Relaxed crystal structures

CoZnGa (Pmmm), relaxed in r2SCAN:
{"group": "Pmmm", "cell": {"a": 2.63, "b": 3.994, "c": 4.197}, "sites": [["Co", "1a", 0, 0, 0], ["Zn", "1d", 0.5, 0, 0.5], ["Ga", "1f", 0.5, 0.5, 0]]}

LuNiGa (Pnma), relaxed in r2SCAN:
{"group": "Pnma", "cell": {"a": 6.665, "b": 4.203, "c": 7.189}, "sites": [["Lu", "4c", 0.0145, 0.25, 0.1974], ["Ni", "4c", 0.2902, 0.25, 0.9063], ["Ga", "4c", 0.1797, 0.25, 0.5785]]}

NiGaSn (Pnma), relaxed in r2SCAN:
{"group": "Pnma", "cell": {"a": 8.126, "b": 4.161, "c": 5.969}, "sites": [["Ni", "4c", 0.1098, 0.25, 0.0168], ["Sn", "4c", 0.3971, 0.25, 0.8095], ["Ga", "4c", 0.3486, 0.25, 0.2785]]}
